Relaxed structures from a DFT study of the (111) twin boundary in C54 TiSi2

They can include metastable forms and reference structures, such as a clean host or a free molecule. Learned potentials proposed many of the starting structures, and made any amorphous part.

One form of the boundary (TiSi2), relaxed in r2SCAN:
{"group": "P2_1", "cell": {"a": 4.758, "b": 29.713, "c": 4.885, "beta": 104.22}, "sites": [["Si", "2a", 0.0015, 0.4428, 0.1474], ["Si", "2a", 0.0085, 0.5979, 0.1701], ["Si", "2a", 0.0504, 0.1799, 0.0552], ["Si", "2a", 0.0748, 0.0266, 0.1102], ["Si", "2a", 0.1201, 0.4336, 0.6758], ["Si", "2a", 0.1241, 0.2807, 0.6673], ["Si", "2a", 0.1901, 0.1951, 0.5826], ["Si", "2a", 0.1967, 0.3508, 0.9383], ["Si", "2a", 0.2918, 0.8088, 0.9513], ["Si", "2a", 0.2968, 0.7222, 0.732], ["Si", "2a", 0.3324, 0.6492, 0.4996], ["Si", "2a", 0.3971, 0.9743, 0.4466], ["Si", "2a", 0.4051, 0.8174, 0.4806], ["Si", "2a", 0.4113, 0.568, 0.7717], ["Si", "2a", 0.4704, 0.0584, 0.7013], ["Si", "2a", 0.4799, 0.9029, 0.7267], ["Ti", "2a", 0.0549, 0.3597, 0.401], ["Ti", "2a", 0.0663, 0.5165, 0.4241], ["Ti", "2a", 0.1266, 0.1098, 0.3615], ["Ti", "2a", 0.2281, 0.2648, 0.1914], ["Ti", "2a", 0.3212, 0.7354, 0.2352], ["Ti", "2a", 0.3429, 0.891, 0.1955], ["Ti", "2a", 0.4632, 0.4853, 0.0198], ["Ti", "2a", 0.476, 0.6434, 0.0385]]}

One form of the boundary (TiSi2), relaxed in r2SCAN:
{"group": "P2_1/m", "cell": {"a": 4.758, "b": 29.958, "c": 4.885, "beta": 104.22}, "sites": [["Si", "2e", 0.093, 0.25, 0.4909], ["Si", "2e", 0.234, 0.25, 0.9995], ["Si", "4f", 0.0491, 0.1601, 0.2398], ["Si", "4f", 0.0598, 0.0047, 0.2642], ["Si", "4f", 0.1347, 0.0878, 0.5215], ["Si", "4f", 0.2667, 0.709, 0.1028], ["Si", "4f", 0.3478, 0.6283, 0.3611], ["Si", "4f", 0.4591, 0.0356, 0.8597], ["Si", "4f", 0.4687, 0.619, 0.8878], ["Ti", "4f", 0.0061, 0.5779, 0.0121], ["Ti", "4f", 0.194, 0.1721, 0.7707], ["Ti", "4f", 0.4023, 0.5466, 0.6074], ["Ti", "4f", 0.4237, 0.7011, 0.6341]]}

One form of the boundary (TiSi2), relaxed in r2SCAN:
{"group": "P2_1/c", "cell": {"a": 4.758, "b": 29.566, "c": 4.885, "beta": 104.22}, "sites": [["Si", "4e", 0.0528, 0.6604, 0.7467], ["Si", "4e", 0.0589, 0.5046, 0.7638], ["Si", "4e", 0.1217, 0.7446, 0.9825], ["Si", "4e", 0.1361, 0.5884, 0.0225], ["Si", "4e", 0.2781, 0.2062, 0.0984], ["Si", "4e", 0.3495, 0.1302, 0.3674], ["Si", "4e", 0.4583, 0.5358, 0.3596], ["Si", "4e", 0.4694, 0.1203, 0.8918], ["Ti", "4e", 0.0081, 0.0787, 0.013], ["Ti", "4e", 0.193, 0.674, 0.2789], ["Ti", "4e", 0.4022, 0.0473, 0.6075], ["Ti", "4e", 0.4315, 0.2078, 0.6398]]}

The cleaved cell (32 Si and 16 Ti atoms), relaxed in r2SCAN:
48
Lattice="4.7576 0 0 1.2001 4.7353 0 0 0 42.9584" pbc="T T F"
Si 4.747 1.375 6.758
Si 2.472 4.194 7.406
Ti 2.428 1.727 7.712
Ti 4.806 3.681 8.487
Si 4.811 1.167 9.103
Si 2.449 3.075 9.861
Si 2.379 0.55 10.137
Si 4.75 2.534 11.125
Ti 1.253 4.716 11.411
Ti 2.398 1.899 12.325
Si 3.622 4.116 12.692
Si 4.807 1.287 13.595
Si 1.185 3.513 13.882
Si 2.366 0.71 14.807
Ti 3.594 2.918 15.131
Ti 4.756 0.1 16.065
Si 1.234 2.307 16.37
Si 3.61 4.245 17.302
Si 3.549 1.75 17.578
Si 1.16 3.642 18.533
Ti 1.213 1.127 18.889
Ti 3.517 3.046 19.761
Si 3.628 0.531 19.999
Si 1.129 0.046 21.222
Si 1.077 2.453 21.222
Si 3.632 0.527 22.449
Ti 3.521 3.044 22.682
Ti 1.218 1.126 23.555
Si 1.167 3.64 23.914
Si 3.558 1.752 24.866
Si 3.615 4.248 25.148
Si 1.239 2.306 26.08
Ti 4.764 0.1 26.375
Ti 3.598 2.916 27.315
Si 2.369 0.706 27.643
Si 1.191 3.521 28.563
Si 4.814 1.288 28.852
Si 3.635 4.112 29.773
Ti 2.407 1.907 30.11
Ti 1.251 4.717 31.044
Si 4.764 2.511 31.332
Si 2.381 0.598 32.297
Si 2.485 3.081 32.574
Si 4.846 1.207 33.524
Ti 4.805 3.702 33.794
Ti 2.54 1.73 34.774
Si 2.188 4.293 34.994
Si 4.051 4.131 36.2

The cleaved cell (32 Si and 16 Ti atoms), relaxed in r2SCAN:
48
Lattice="4.7576 0 0 1.2001 4.7353 0 0 0 42.9584" pbc="T T F"
Si 2.457 4.186 7.092
Ti 2.456 1.711 7.329
Ti 4.811 3.665 8.198
Si 4.825 1.161 8.365
Si 2.462 3.061 9.467
Si 2.373 0.548 9.726
Si 4.75 2.476 10.638
Ti 1.239 4.687 10.967
Ti 2.4 1.867 11.921
Si 3.638 4.071 12.244
Si 4.808 1.259 13.161
Si 1.18 3.489 13.451
Si 2.361 0.675 14.372
Ti 3.589 2.885 14.7
Ti 4.756 0.071 15.637
Si 1.233 2.277 15.937
Si 3.608 4.218 16.869
Si 3.55 1.723 17.148
Si 1.161 3.612 18.099
Ti 1.211 1.099 18.46
Ti 3.516 3.019 19.333
Si 3.625 0.502 19.562
Si 1.121 0.021 20.793
Si 1.071 2.429 20.793
Si 3.621 0.504 22.014
Ti 3.509 3.021 22.253
Ti 1.205 1.103 23.126
Si 1.15 3.618 23.481
Si 3.541 1.726 24.435
Si 3.602 4.221 24.714
Si 1.225 2.283 25.646
Ti 4.751 0.077 25.947
Ti 3.58 2.894 26.885
Si 2.353 0.683 27.212
Si 1.173 3.5 28.137
Si 4.802 1.265 28.417
Si 3.622 4.092 29.346
Ti 2.397 1.884 29.675
Ti 1.215 4.691 30.604
Si 4.747 2.488 30.907
Si 2.368 0.577 31.861
Si 2.463 3.065 32.134
Si 4.804 1.178 33.087
Ti 4.816 3.683 33.333
Ti 2.406 1.739 34.35
Si 2.358 4.27 34.491
Si 4.777 2.153 35.513
Si 4.292 4.444 35.866
